Relaxed surfaces of C15Hf30AuBr28TeSb (Cm)

Miller indices refer to the conventional cell with roughly a = 18.0 Å, b = 17.4 Å, c = 10.5 Å, beta = 90.1°. A slab's termination, or an adsorbate's site, needn't be the most stable one. Unless it was free, the lattice is the bulk crystal's, which may come from another functional.

A (001) slab (1 Au, 28 Br, 15 C, 30 Hf, 1 Sb and 1 Te atoms, net moment 2.1 μB), relaxed in r2SCAN with the first 44 atoms held:
76
Lattice="12.4844 0 0 -0.4766 12.4753 0 0 0 24.2681" pbc="T T F"
C 12.398 0.083 10.814
C 9.049 0.895 10.77
C 5.705 1.732 10.801
C 2.331 2.564 10.804
C 11.459 3.399 10.77
C 8.093 4.227 10.766
C 4.737 5.054 10.797
C 1.374 5.888 10.803
C 10.495 6.709 10.801
C 7.138 7.549 10.797
C 3.769 8.389 10.802
C 0.411 9.218 10.812
C 9.535 10.048 10.804
C 6.176 10.878 10.803
C 2.812 11.713 10.812
Hf 4.274 3.116 11.943
Hf 0.887 3.951 11.946
Hf 6.66 5.606 11.934
Hf 3.304 6.446 11.943
Hf 9.057 8.085 11.943
Hf 5.692 8.928 11.943
Hf 8.093 11.438 11.946
Hf 1.836 0.631 11.957
Hf 10.913 1.512 11.963
Hf 7.679 2.309 11.953
Hf 9.993 4.714 11.953
Hf -0.068 7.269 11.954
Hf 2.323 9.78 11.958
Hf 11.448 10.616 11.957
Hf 4.742 12.265 11.954
Br 7.152 0.36 13.874
Br 3.776 1.181 13.878
Br 0.387 2.021 13.877
Br 6.202 3.67 13.866
Br 2.82 4.501 13.87
Br 11.921 5.314 13.874
Br 8.578 6.138 13.866
Br 5.222 6.99 13.869
Br 1.856 7.824 13.883
Br 10.972 8.657 13.878
Br 7.618 9.486 13.87
Br 4.261 10.322 13.883
Br 0.887 11.163 13.891
Br 10.003 12.011 13.877
Te 6.653 5.613 7.5
Br 1.846 0.61 7.731
Br 10.988 1.441 7.705
Br 7.626 2.234 7.706
Br 4.214 3.08 7.726
Br 0.898 3.941 7.723
Br 10.067 4.77 7.706
Br 3.243 6.455 7.73
Br -0.072 7.285 7.723
Br 9.09 8.147 7.726
Br 5.681 8.988 7.73
Br 2.328 9.776 7.736
Br 11.469 10.607 7.731
Br 8.104 11.427 7.723
Br 4.725 12.269 7.723
Hf 7.123 0.351 9.645
Hf 9.534 2.839 9.601
Hf 6.182 3.705 9.594
Hf 2.812 4.503 9.648
Hf 11.929 5.344 9.645
Hf 8.541 6.156 9.594
Hf 5.244 6.969 9.602
Hf 7.616 9.494 9.648
Hf 3.769 1.177 9.657
Hf 0.408 2.003 9.65
Hf 1.852 7.83 9.658
Hf 10.975 8.664 9.657
Hf 4.255 10.326 9.658
Hf 0.89 11.16 9.665
Hf 10.022 11.991 9.65
Au 9.527 2.846 14.079
Sb 9.547 2.828 16.761

A (001) slab (1 Au, 28 Br, 15 C, 30 Hf, 1 Sb and 1 Te atoms, net moment 3 μB), relaxed in r2SCAN with the first 45 atoms held:
76
Lattice="12.4844 0 0 -0.4766 12.4753 0 0 0 25.0843" pbc="T T F"
Te 6.652 5.614 11.002
Br 1.844 0.612 11.233
Br 10.985 1.443 11.214
Br 7.623 2.236 11.212
Br 4.211 3.082 11.228
Br 0.894 3.943 11.225
Br 10.064 4.772 11.212
Br 3.241 6.456 11.232
Br -0.074 7.287 11.226
Br 9.088 8.15 11.228
Br 5.68 8.99 11.232
Br 2.326 9.778 11.238
Br 11.467 10.61 11.233
Br 8.102 11.431 11.225
Br 4.723 12.271 11.226
Hf 7.125 0.353 13.145
Hf 9.536 2.838 13.099
Hf 6.184 3.703 13.095
Hf 2.812 4.501 13.15
Hf 11.927 5.342 13.145
Hf 8.544 6.155 13.095
Hf 5.245 6.968 13.104
Hf 7.618 9.493 13.15
Hf 3.77 1.177 13.159
Hf 0.406 2.001 13.151
Hf 1.854 7.829 13.16
Hf 10.975 8.663 13.159
Hf 4.255 10.324 13.16
Hf 0.89 11.16 13.166
Hf 10.024 11.993 13.151
C 12.398 0.083 14.316
C 9.049 0.895 14.272
C 5.705 1.732 14.303
C 2.331 2.564 14.306
C 11.459 3.399 14.272
C 8.093 4.227 14.268
C 4.737 5.054 14.299
C 1.374 5.888 14.305
C 10.495 6.709 14.303
C 7.138 7.549 14.299
C 3.769 8.389 14.304
C 0.411 9.218 14.314
C 9.535 10.048 14.306
C 6.176 10.878 14.305
C 2.812 11.713 14.314
Sb 8.005 4.312 7.679
Hf 10.953 1.474 15.435
Hf 7.626 2.293 15.425
Hf 4.27 3.116 15.44
Hf 0.891 3.953 15.439
Hf 10.007 4.767 15.425
Hf 6.658 5.608 15.428
Hf 3.303 6.446 15.44
Hf 9.057 8.09 15.44
Hf 5.692 8.929 15.44
Hf 8.092 11.434 15.439
Hf 1.84 0.627 15.454
Hf -0.062 7.272 15.451
Hf 2.325 9.778 15.457
Hf 11.451 10.613 15.454
Hf 4.739 12.259 15.451
Br 7.152 0.362 17.382
Br 3.774 1.181 17.38
Br 0.385 2.023 17.385
Au 9.527 2.846 17.43
Br 6.199 3.67 17.375
Br 2.816 4.501 17.372
Br 11.919 5.314 17.382
Br 8.577 6.141 17.375
Br 5.222 6.99 17.372
Br 1.855 7.825 17.386
Br 10.972 8.659 17.38
Br 7.618 9.49 17.372
Br 4.26 10.323 17.386
Br 0.886 11.164 17.393
Br 10.001 12.013 17.385

A (001) slab with H added as an adsorbate (1 Au, 28 Br, 15 C, 1 H, 30 Hf, 1 Sb and 1 Te atoms, net moment 1.1 μB), relaxed in r2SCAN with the first 60 atoms held:
77
Lattice="12.4844 0 0 -0.4766 12.4753 0 0 0 24.2681" pbc="T T F"
Te 6.653 5.613 6.25
Br 1.846 0.61 6.481
Br 10.988 1.441 6.455
Br 7.626 2.234 6.456
Br 4.214 3.08 6.476
Br 0.898 3.941 6.473
Br 10.067 4.77 6.456
Br 3.243 6.455 6.48
Br -0.072 7.285 6.473
Br 9.09 8.147 6.476
Br 5.681 8.988 6.48
Br 2.328 9.776 6.486
Br 11.469 10.607 6.481
Br 8.104 11.427 6.473
Br 4.725 12.269 6.473
Hf 6.182 3.705 8.344
Hf 8.541 6.156 8.344
Hf 7.123 0.351 8.395
Hf 3.769 1.177 8.407
Hf 0.408 2.003 8.4
Hf 9.534 2.839 8.351
Hf 2.812 4.503 8.398
Hf 11.929 5.344 8.395
Hf 5.244 6.969 8.352
Hf 1.852 7.83 8.408
Hf 10.975 8.664 8.407
Hf 7.616 9.494 8.398
Hf 4.255 10.326 8.408
Hf 0.89 11.16 8.415
Hf 10.022 11.991 8.4
C 9.049 0.895 9.52
C 11.459 3.399 9.52
C 8.093 4.227 9.516
C 4.737 5.054 9.547
C 7.138 7.549 9.547
C 12.398 0.083 9.564
C 5.705 1.732 9.551
C 2.331 2.564 9.554
C 1.374 5.888 9.553
C 10.495 6.709 9.551
C 3.769 8.389 9.552
C 0.411 9.218 9.562
C 9.535 10.048 9.554
C 6.176 10.878 9.553
C 2.812 11.713 9.562
Hf 1.836 0.631 10.707
Hf 10.913 1.512 10.713
Hf 7.679 2.309 10.703
Hf 4.274 3.116 10.693
Hf 0.887 3.951 10.696
Hf 9.993 4.714 10.703
Hf 6.66 5.606 10.684
Hf 3.304 6.446 10.693
Hf -0.068 7.269 10.704
Hf 9.057 8.085 10.693
Hf 5.692 8.928 10.693
Hf 2.323 9.78 10.708
Hf 11.448 10.616 10.707
Hf 8.093 11.438 10.696
Hf 4.742 12.265 10.704
Br 7.151 0.364 12.622
Br 3.773 1.184 12.626
Br 0.385 2.024 12.625
Br 6.196 3.673 12.615
Br 2.816 4.504 12.617
Br 11.917 5.316 12.624
Br 8.575 6.141 12.617
Br 5.219 6.993 12.618
Br 1.852 7.826 12.631
Br 10.969 8.66 12.626
Br 7.615 9.489 12.617
Br 4.258 10.325 12.631
Br 0.883 11.166 12.639
Br 9.999 12.016 12.624
Au 9.524 2.847 12.825
Sb 9.542 2.882 15.532
H 9.181 1.202 15.612

A (001) slab with OH added as an adsorbate (1 Au, 28 Br, 15 C, 1 H, 30 Hf, 1 O, 1 Sb and 1 Te atoms, net moment 1 μB), relaxed in r2SCAN with the first 60 atoms held:
78
Lattice="12.4844 0 0 -0.4766 12.4753 0 0 0 24.2681" pbc="T T F"
Te 6.653 5.613 6.25
Br 1.846 0.61 6.481
Br 10.988 1.441 6.455
Br 7.626 2.234 6.456
Br 4.214 3.08 6.476
Br 0.898 3.941 6.473
Br 10.067 4.77 6.456
Br 3.243 6.455 6.48
Br -0.072 7.285 6.473
Br 9.09 8.147 6.476
Br 5.681 8.988 6.48
Br 2.328 9.776 6.486
Br 11.469 10.607 6.481
Br 8.104 11.427 6.473
Br 4.725 12.269 6.473
Hf 6.182 3.705 8.344
Hf 8.541 6.156 8.344
Hf 7.123 0.351 8.395
Hf 3.769 1.177 8.407
Hf 0.408 2.003 8.4
Hf 9.534 2.839 8.351
Hf 2.812 4.503 8.398
Hf 11.929 5.344 8.395
Hf 5.244 6.969 8.352
Hf 1.852 7.83 8.408
Hf 10.975 8.664 8.407
Hf 7.616 9.494 8.398
Hf 4.255 10.326 8.408
Hf 0.89 11.16 8.415
Hf 10.022 11.991 8.4
C 9.049 0.895 9.52
C 11.459 3.399 9.52
C 8.093 4.227 9.516
C 4.737 5.054 9.547
C 7.138 7.549 9.547
C 12.398 0.083 9.564
C 5.705 1.732 9.551
C 2.331 2.564 9.554
C 1.374 5.888 9.553
C 10.495 6.709 9.551
C 3.769 8.389 9.552
C 0.411 9.218 9.562
C 9.535 10.048 9.554
C 6.176 10.878 9.553
C 2.812 11.713 9.562
Hf 1.836 0.631 10.707
Hf 10.913 1.512 10.713
Hf 7.679 2.309 10.703
Hf 4.274 3.116 10.693
Hf 0.887 3.951 10.696
Hf 9.993 4.714 10.703
Hf 6.66 5.606 10.684
Hf 3.304 6.446 10.693
Hf -0.068 7.269 10.704
Hf 9.057 8.085 10.693
Hf 5.692 8.928 10.693
Hf 2.323 9.78 10.708
Hf 11.448 10.616 10.707
Hf 8.093 11.438 10.696
Hf 4.742 12.265 10.704
Br 7.147 0.361 12.621
Br 3.771 1.184 12.627
Br 0.378 2.027 12.631
Br 6.198 3.672 12.611
Br 2.816 4.504 12.618
Br 11.919 5.319 12.622
Br 8.575 6.141 12.611
Br 5.22 6.992 12.618
Br 1.853 7.827 12.632
Br 10.969 8.662 12.627
Br 7.615 9.489 12.618
Br 4.257 10.325 12.632
Br 0.882 11.167 12.64
Br 9.996 12.02 12.631
Au 9.518 2.854 12.835
Sb 9.413 2.944 15.533
O 7.967 4.342 15.52
H 7.738 4.573 16.426
